Relaxed structures from a DFT study of acetic acid adsorbed on Si(100)-(2×1), with one OH and one H on each dimer, and every OH on the same side of the row

They can include metastable forms and reference structures, such as a clean host or a free molecule. Learned potentials proposed many of the starting structures, and made any amorphous part.

A slab (C2H28O6Si56), relaxed in r2SCAN+rVV10 with the first 32 atoms held:
92
Lattice="10.8715 0 0 0 10.8715 0 0 0 32" pbc="T T F"
H 0.806 0.806 5.006
H 6.239 0.804 5
H 1.912 1.912 5.006
H 7.35 1.914 5
H 3.524 3.524 5.006
H 8.957 3.522 5
H 4.63 4.63 5.006
H 10.068 4.632 5
H 0.804 6.239 5
H 6.242 6.242 5.006
H 7.348 7.348 5.006
H 1.914 7.35 5
H 3.522 8.957 5
H 8.959 8.959 5.006
H 4.632 10.068 5
H 10.066 10.066 5.006
Si 0 0 5.928
Si 5.436 0 5.928
Si 2.718 2.718 5.928
Si 8.154 2.718 5.928
Si 0 5.436 5.928
Si 5.436 5.436 5.928
Si 2.718 8.154 5.928
Si 8.154 8.154 5.928
Si 4.077 1.359 7.287
Si 9.513 1.359 7.287
Si 1.359 4.077 7.287
Si 6.795 4.077 7.287
Si 4.077 6.795 7.287
Si 9.513 6.795 7.287
Si 1.359 9.513 7.287
Si 6.795 9.513 7.287
Si 8.133 0.025 8.643
Si 5.458 2.709 8.646
Si 10.848 2.738 8.645
Si 8.171 5.407 8.641
Si 2.697 5.46 8.646
Si 0.034 8.134 8.642
Si 5.41 8.175 8.643
Si 2.732 10.845 8.644
Si 1.349 1.35 9.926
Si 4.084 4.094 9.934
Si 6.779 6.779 9.916
Si 9.53 9.523 9.913
Si 6.799 1.371 10.073
Si 9.508 4.074 10.079
Si 1.37 6.8 10.086
Si 4.063 9.502 10.079
Si 2.739 2.695 11.218
Si 8.189 8.117 11.184
Si 10.868 -0.001 11.275
Si 5.422 5.458 11.289
Si 5.43 0.003 11.442
Si 8.154 2.72 11.492
Si 0.009 5.428 11.461
Si 2.726 8.145 11.514
Si 6.88 9.419 12.602
Si 4.018 1.417 12.721
Si 1.447 3.99 12.673
Si 6.72 4.147 12.742
Si 9.451 6.851 12.709
Si 9.571 1.298 12.775
Si 4.134 6.734 12.829
Si 1.29 9.576 12.754
Si 2.219 0.51 13.938
Si 0.522 2.238 13.949
Si 7.663 5.941 13.939
Si 5.998 7.695 13.931
Si 10.349 8.65 13.93
Si 8.609 10.322 13.898
Si 4.933 3.203 13.951
Si 3.195 4.883 13.984
H 2.604 0.175 15.343
H 5.304 2.815 15.345
H 8.041 5.601 15.344
H 10.638 8.284 15.346
O 7.924 10.543 15.418
O 0.105 2.702 15.492
O 2.669 5.134 15.53
O 5.781 8.341 15.477
H 6.436 9.034 15.667
H 2.541 6.076 15.755
O 2.484 7.806 15.845
H 0.676 3.381 15.87
H 8.419 0.194 16.055
H 4.509 8.709 16.467
C 2.651 8.563 16.791
O 3.834 9.045 17.12
H 1.157 9.983 17.217
H 0.735 8.335 17.692
C 1.543 9.062 17.663
H 1.902 9.297 18.662

A slab (C2H28O6Si56), relaxed in r2SCAN+rVV10 with the first 32 atoms held:
92
Lattice="10.8715 0 0 0 10.8715 0 0 0 32" pbc="T T F"
H 0.806 0.806 5.006
H 6.239 0.804 5
H 1.912 1.912 5.006
H 7.35 1.914 5
H 3.524 3.524 5.006
H 8.957 3.522 5
H 4.63 4.63 5.006
H 10.068 4.632 5
H 0.804 6.239 5
H 6.242 6.242 5.006
H 7.348 7.348 5.006
H 1.914 7.35 5
H 3.522 8.957 5
H 8.959 8.959 5.006
H 4.632 10.068 5
H 10.066 10.066 5.006
Si 0 0 5.928
Si 5.436 0 5.928
Si 2.718 2.718 5.928
Si 8.154 2.718 5.928
Si 0 5.436 5.928
Si 5.436 5.436 5.928
Si 2.718 8.154 5.928
Si 8.154 8.154 5.928
Si 4.077 1.359 7.287
Si 9.513 1.359 7.287
Si 1.359 4.077 7.287
Si 6.795 4.077 7.287
Si 4.077 6.795 7.287
Si 9.513 6.795 7.287
Si 1.359 9.513 7.287
Si 6.795 9.513 7.287
Si 8.132 0.025 8.643
Si 5.459 2.708 8.646
Si 10.847 2.74 8.643
Si 8.168 5.408 8.643
Si 2.698 5.46 8.646
Si 0.033 8.135 8.643
Si 5.412 8.174 8.643
Si 2.734 10.843 8.643
Si 1.349 1.351 9.918
Si 4.086 4.095 9.934
Si 6.779 6.779 9.923
Si 9.527 9.523 9.914
Si 6.8 1.37 10.076
Si 9.506 4.074 10.078
Si 1.37 6.802 10.085
Si 4.066 9.5 10.078
Si 2.742 2.69 11.21
Si 8.191 8.116 11.193
Si 10.865 0.007 11.268
Si 5.42 5.458 11.298
Si 5.432 10.87 11.443
Si 8.155 2.721 11.494
Si 0.005 5.433 11.457
Si 2.729 8.143 11.513
Si 6.88 9.417 12.613
Si 4.018 1.414 12.715
Si 1.438 3.982 12.653
Si 6.722 4.145 12.748
Si 9.454 6.851 12.721
Si 1.29 9.585 12.738
Si 9.574 1.299 12.777
Si 4.13 6.731 12.843
Si 2.22 0.509 13.939
Si 4.932 3.198 13.944
Si 7.662 5.939 13.947
Si 5.998 7.695 13.949
Si 10.364 8.653 13.935
Si 8.614 10.325 13.904
Si 0.526 2.242 13.95
Si 3.173 4.86 13.968
H 2.598 0.148 15.34
H 5.293 2.788 15.334
H 8.055 5.59 15.347
H 10.702 8.292 15.346
O 7.92 10.577 15.414
O 0.132 2.754 15.482
O 2.536 5.05 15.49
O 5.801 8.363 15.493
H 6.3 9.191 15.59
H 0.71 3.454 15.812
H 8.456 0.151 16.076
H 3.241 5.24 16.133
O 5.008 5.526 16.506
H 6.17 7.454 16.822
C 5.818 5.704 17.403
O 6.452 6.85 17.568
H 7.162 4.212 18.033
H 5.469 3.868 18.423
C 6.222 4.649 18.382
H 6.404 5.076 19.366

A slab (C2H28O6Si56), relaxed in r2SCAN+rVV10 with the first 32 atoms held:
92
Lattice="10.8715 0 0 0 10.8715 0 0 0 32" pbc="T T F"
H 0.806 0.806 5.006
H 6.239 0.804 5
H 1.912 1.912 5.006
H 7.35 1.914 5
H 3.524 3.524 5.006
H 8.957 3.522 5
H 4.63 4.63 5.006
H 10.068 4.632 5
H 0.804 6.239 5
H 6.242 6.242 5.006
H 7.348 7.348 5.006
H 1.914 7.35 5
H 3.522 8.957 5
H 8.959 8.959 5.006
H 4.632 10.068 5
H 10.066 10.066 5.006
Si 0 0 5.928
Si 5.436 0 5.928
Si 2.718 2.718 5.928
Si 8.154 2.718 5.928
Si 0 5.436 5.928
Si 5.436 5.436 5.928
Si 2.718 8.154 5.928
Si 8.154 8.154 5.928
Si 4.077 1.359 7.287
Si 9.513 1.359 7.287
Si 1.359 4.077 7.287
Si 6.795 4.077 7.287
Si 4.077 6.795 7.287
Si 9.513 6.795 7.287
Si 1.359 9.513 7.287
Si 6.795 9.513 7.287
Si 8.13 0.021 8.645
Si 5.452 2.693 8.642
Si 10.85 2.743 8.645
Si 8.183 5.417 8.642
Si 2.694 5.457 8.645
Si 0.018 8.126 8.643
Si 5.415 8.178 8.643
Si 2.741 10.858 8.644
Si 1.366 1.372 9.927
Si 4.066 4.067 9.923
Si 6.806 6.802 9.918
Si 9.505 9.503 9.922
Si 6.789 1.358 10.078
Si 9.521 4.085 10.082
Si 1.35 6.787 10.082
Si 4.079 9.52 10.075
Si 5.464 5.409 11.209
Si 0.019 10.85 11.215
Si 2.709 2.73 11.277
Si 8.154 8.151 11.267
Si 5.433 0 11.486
Si 8.158 2.718 11.46
Si 0.009 5.427 11.506
Si 2.719 8.152 11.455
Si 9.598 1.279 12.665
Si 4.004 1.426 12.739
Si 6.735 4.137 12.722
Si 4.157 6.704 12.65
Si 9.442 6.852 12.749
Si 1.304 9.577 12.719
Si 1.422 4.008 12.802
Si 6.851 9.446 12.758
Si 2.209 0.495 13.95
Si 4.943 3.219 13.939
Si 7.639 5.934 13.948
Si 5.902 7.619 13.924
Si 10.356 8.68 13.908
Si 8.659 10.405 13.932
Si 0.47 2.176 13.973
Si 3.261 4.959 13.951
H 2.576 0.108 15.346
H 5.319 2.865 15.342
H 10.711 8.382 15.337
H 7.97 5.572 15.358
O 5.268 7.911 15.446
O 10.811 2.464 15.51
O 2.938 5.497 15.495
O 8.241 10.862 15.476
H 10.722 3.424 15.732
H 8.795 0.686 15.849
H 3.495 6.234 15.775
O 10.772 5.079 15.995
H 5.795 8.458 16.036
H 0.34 7.242 16.53
C 0.574 5.432 16.949
O 0.766 6.717 17.235
H 1.302 3.519 17.517
C 1.207 4.515 17.94
H 2.177 4.899 18.244
H 0.568 4.467 18.825

A slab (C2H28O6Si56), relaxed in r2SCAN+rVV10 with the first 32 atoms held:
92
Lattice="10.8715 0 0 0 10.8715 0 0 0 32" pbc="T T F"
H 0.806 0.806 5.006
H 6.239 0.804 5
H 1.912 1.912 5.006
H 7.35 1.914 5
H 3.524 3.524 5.006
H 8.957 3.522 5
H 4.63 4.63 5.006
H 10.068 4.632 5
H 0.804 6.239 5
H 6.242 6.242 5.006
H 7.348 7.348 5.006
H 1.914 7.35 5
H 3.522 8.957 5
H 8.959 8.959 5.006
H 4.632 10.068 5
H 10.066 10.066 5.006
Si 0 0 5.928
Si 5.436 0 5.928
Si 2.718 2.718 5.928
Si 8.154 2.718 5.928
Si 0 5.436 5.928
Si 5.436 5.436 5.928
Si 2.718 8.154 5.928
Si 8.154 8.154 5.928
Si 4.077 1.359 7.287
Si 9.513 1.359 7.287
Si 1.359 4.077 7.287
Si 6.795 4.077 7.287
Si 4.077 6.795 7.287
Si 9.513 6.795 7.287
Si 1.359 9.513 7.287
Si 6.795 9.513 7.287
Si 8.13 0.02 8.643
Si 5.452 2.689 8.643
Si 10.85 2.743 8.643
Si 8.177 5.426 8.646
Si 2.693 5.458 8.643
Si 0.014 8.126 8.643
Si 5.416 8.178 8.646
Si 2.751 10.853 8.643
Si 1.373 1.369 9.914
Si 4.067 4.068 9.918
Si 6.804 6.813 9.934
Si 9.496 9.497 9.923
Si 6.784 1.346 10.078
Si 9.518 4.088 10.076
Si 1.353 6.792 10.078
Si 4.088 9.52 10.085
Si 5.46 5.408 11.209
Si 0.038 10.834 11.193
Si 2.712 2.725 11.268
Si 8.138 8.176 11.298
Si 8.149 2.717 11.443
Si 0.001 5.439 11.494
Si 2.723 8.15 11.457
Si 5.447 10.861 11.513
Si 9.598 1.263 12.613
Si 4.008 1.431 12.738
Si 6.735 4.132 12.715
Si 4.155 6.7 12.653
Si 9.439 6.863 12.748
Si 1.3 9.569 12.72
Si 1.42 4.017 12.777
Si 6.848 9.448 12.843
Si 2.21 0.499 13.935
Si 0.46 2.171 13.904
Si 4.938 3.227 13.939
Si 7.649 5.916 13.944
Si 10.38 8.657 13.947
Si 8.716 10.413 13.949
Si 3.244 4.96 13.95
Si 5.89 7.578 13.968
H 2.548 0.139 15.346
H 5.316 2.866 15.34
H 8.009 5.504 15.334
H 10.774 8.307 15.346
O 10.637 2.423 15.414
O 8.519 0.211 15.493
O 2.849 5.471 15.482
O 5.253 7.768 15.489
H 9.018 1.038 15.589
H 3.427 6.172 15.811
H 0.303 2.866 16.076
H 5.958 7.96 16.132
O 7.731 8.246 16.489
H 8.888 10.172 16.822
C 8.543 8.416 17.387
O 9.172 9.563 17.563
H 9.898 6.93 18.003
H 8.207 6.563 18.38
C 8.953 7.352 18.353
H 9.125 7.768 19.344

A slab (C2H28O6Si56), relaxed in r2SCAN+rVV10 with the first 32 atoms held:
92
Lattice="10.8715 0 0 0 10.8715 0 0 0 32" pbc="T T F"
H 0.806 0.806 5.006
H 6.239 0.804 5
H 1.912 1.912 5.006
H 7.35 1.914 5
H 3.524 3.524 5.006
H 8.957 3.522 5
H 4.63 4.63 5.006
H 10.068 4.632 5
H 0.804 6.239 5
H 6.242 6.242 5.006
H 7.348 7.348 5.006
H 1.914 7.35 5
H 3.522 8.957 5
H 8.959 8.959 5.006
H 4.632 10.068 5
H 10.066 10.066 5.006
Si 0 0 5.928
Si 5.436 0 5.928
Si 2.718 2.718 5.928
Si 8.154 2.718 5.928
Si 0 5.436 5.928
Si 5.436 5.436 5.928
Si 2.718 8.154 5.928
Si 8.154 8.154 5.928
Si 4.077 1.359 7.287
Si 9.513 1.359 7.287
Si 1.359 4.077 7.287
Si 6.795 4.077 7.287
Si 4.077 6.795 7.287
Si 9.513 6.795 7.287
Si 1.359 9.513 7.287
Si 6.795 9.513 7.287
Si 8.13 0.024 8.641
Si 5.457 2.696 8.646
Si 10.869 2.731 8.642
Si 8.153 5.423 8.635
Si 2.697 5.46 8.644
Si 0.025 8.135 8.643
Si 5.416 8.166 8.649
Si 2.737 10.854 8.651
Si 4.078 4.081 9.926
Si 9.512 9.517 9.918
Si 1.385 1.375 9.96
Si 9.503 4.076 10.02
Si 6.775 6.78 9.955
Si 6.792 1.355 10.079
Si 1.366 6.801 10.077
Si 4.074 9.503 10.072
Si 8.156 8.152 11.237
Si 0.014 10.862 11.244
Si 2.752 2.751 11.296
Si 5.424 5.396 11.294
Si 8.188 2.718 11.434
Si 10.825 5.443 11.407
Si 2.742 8.139 11.491
Si 5.425 10.859 11.468
Si 9.57 1.273 12.715
Si 1.326 4.021 12.668
Si 6.804 4.135 12.716
Si 9.456 6.87 12.706
Si 6.849 9.425 12.719
Si 1.308 9.581 12.729
Si 4.04 1.425 12.76
Si 4.151 6.698 12.782
Si 2.21 0.519 13.94
Si 0.473 2.212 13.932
Si 7.7 5.937 13.946
Si 10.372 8.662 13.921
Si 8.642 10.346 13.928
Si 2.692 5.312 14.037
Si 5.966 7.626 13.976
Si 5.503 2.734 14.065
H 6.428 1.803 14.779
O 3.296 4.146 15.049
O 1.724 6.291 14.953
H 8.131 5.583 15.328
H 2.086 7.124 15.266
H 10.691 8.332 15.343
H 2.54 0.151 15.354
C 4.606 3.775 15.449
O 10.843 2.589 15.476
O 5.508 8.054 15.524
O 8.148 10.69 15.487
O 5.396 4.932 15.646
H 6.041 8.752 15.918
H 8.692 0.454 15.962
H 0.545 3.195 15.957
H 5.067 5.421 16.415
H 3.858 2.092 16.573
C 4.458 2.988 16.737
H 5.436 2.695 17.118
H 3.948 3.609 17.482

A slab (H24O4Si56), relaxed in r2SCAN+rVV10 with the first 32 atoms held:
84
Lattice="10.8715 0 0 0 10.8715 0 0 0 28" pbc="T T F"
H 0.806 0.806 5.006
H 6.239 0.804 5
H 1.912 1.912 5.006
H 7.35 1.914 5
H 3.524 3.524 5.006
H 8.957 3.522 5
H 4.63 4.63 5.006
H 10.068 4.632 5
H 0.804 6.239 5
H 6.242 6.242 5.006
H 7.348 7.348 5.006
H 1.914 7.35 5
H 3.522 8.957 5
H 8.959 8.959 5.006
H 4.632 10.068 5
H 10.066 10.066 5.006
Si 0 0 5.928
Si 5.436 0 5.928
Si 2.718 2.718 5.928
Si 8.154 2.718 5.928
Si 0 5.436 5.928
Si 5.436 5.436 5.928
Si 2.718 8.154 5.928
Si 8.154 8.154 5.928
Si 4.077 1.359 7.287
Si 9.513 1.359 7.287
Si 1.359 4.077 7.287
Si 6.795 4.077 7.287
Si 4.077 6.795 7.287
Si 9.513 6.795 7.287
Si 1.359 9.513 7.287
Si 6.795 9.513 7.287
Si 8.131 0.023 8.644
Si 5.458 2.697 8.643
Si 10.849 2.741 8.644
Si 8.175 5.414 8.643
Si 2.695 5.459 8.644
Si 0.022 8.133 8.644
Si 5.413 8.177 8.643
Si 2.739 10.85 8.644
Si 1.357 1.358 9.922
Si 4.076 4.077 9.922
Si 6.793 6.794 9.922
Si 9.512 9.513 9.922
Si 6.795 1.36 10.079
Si 9.513 4.078 10.079
Si 1.36 6.796 10.079
Si 4.077 9.514 10.079
Si 2.728 2.706 11.241
Si 5.444 5.426 11.243
Si 8.163 8.142 11.24
Si 0.008 10.861 11.243
Si 8.158 2.716 11.477
Si 0.004 5.434 11.477
Si 2.722 8.152 11.478
Si 5.44 10.869 11.476
Si 9.583 1.281 12.723
Si 4.014 1.423 12.731
Si 1.431 3.997 12.717
Si 6.731 4.142 12.731
Si 4.147 6.716 12.723
Si 9.449 6.86 12.731
Si 6.866 9.433 12.717
Si 1.296 9.578 12.731
Si 2.218 0.502 13.942
Si 0.498 2.209 13.945
Si 4.936 3.22 13.941
Si 3.213 4.924 13.944
Si 7.654 5.938 13.941
Si 5.933 7.645 13.945
Si 10.371 8.656 13.941
Si 8.649 10.361 13.944
H 2.582 0.137 15.345
H 5.299 2.856 15.344
H 8.017 5.573 15.344
H 10.735 8.29 15.344
O 10.844 2.6 15.477
O 2.679 5.305 15.476
O 5.408 8.035 15.477
O 8.113 10.741 15.475
H 8.653 0.496 15.967
H 0.514 3.232 15.959
H 3.223 5.929 15.967
H 5.953 8.665 15.96
